Orthorhombic Sr2GaGe from first principles

This crystal was modelled from Ca2GaGe (Amm2; itself a constructed crystal) by replacing Ca by Sr.

How was it computed?
The geometry is from r2SCAN (our DFT code, 500 eV cutoff) under symmetry constraints. Values from PBEsol (our DFT code) follow a separate relaxation.

Computing times, on virtual CPUs of a shared AMD EPYC server
Method | k-points | One run
r2SCAN (our DFT code) | 9×9×9 | 86 s on 1 CPU
PBEsol (our DFT code) | 9×9×9 | 46 s on 1 CPU
SCAN (VASP) | 9×9×9 | not given
HSE06 (our DFT code) | 7×7×7 | 72 s on 4 CPUs
One run is the wall time to compute the 4-atom cell from scratch, at fixed geometry with those k-points, plus any analysis of its bands, orbitals and charges, which differs between methods.

The plasma energy is the unscreened one, from the bands' slopes on the Fermi surface, which was sampled on a fine grid of its own, and not on the k-mesh. It is not the plasmon's energy, which is shifted by transitions between bands. Among metals that have been measured, Drude fits to optical data mostly come within 10% of such values for simple and noble metals. They are up to about 40% lower for transition metals and their compounds, and lower still for strongly correlated ones. The mean over directions is a root mean square. The product ρλ of resistivity and mean free path follows from the Fermi surface alone, which was sampled on a fine grid of its own, and not on the k-mesh. It assumes one mean free path λ for all electrons, and gives neither ρ nor λ by itself. The smaller it is, the less resistivity a thin film's or wire's surfaces add. As a guide to real films it is rough: among metals that have been measured, fits to resistivity against thickness match it for some, and are larger for most, at times tenfold. The mean over directions is a harmonic one.

What does the calculation predict?
Property | r2SCAN | PBEsol
Formation energy (eV/atom) | −0.650 | −0.574
Volume per atom (Å³) | 29.87 | 28.95
Drude plasma energy (mean over directions), in eV | 2.18 | 2.09
Resistivity times mean free path, ρλ (mean over directions), in 10⁻¹⁶ Ω m² | 42.7 | 41.1

It has no band gap in r2SCAN. It has none in HSE06 either. MN12-L in the program VASP has no result, as it failed a test of convergence.

What is known of its stability?
At 0 K, r2SCAN finds no imaginary vibration in a supercell of 108 atoms.

Where are the atoms?
{"space_group": "Amm2 (No. 38)", "abc_angstrom": [4.29, 4.716, 11.808], "angles": [90, 90, 90], "sites": [["Sr", "2a", 0, 0, 0.9989], ["Sr", "2b", 0.5, 0, 0.7202], ["Ga", "2a", 0, 0, 0.2964], ["Ge", "2b", 0.5, 0, 0.4271]]}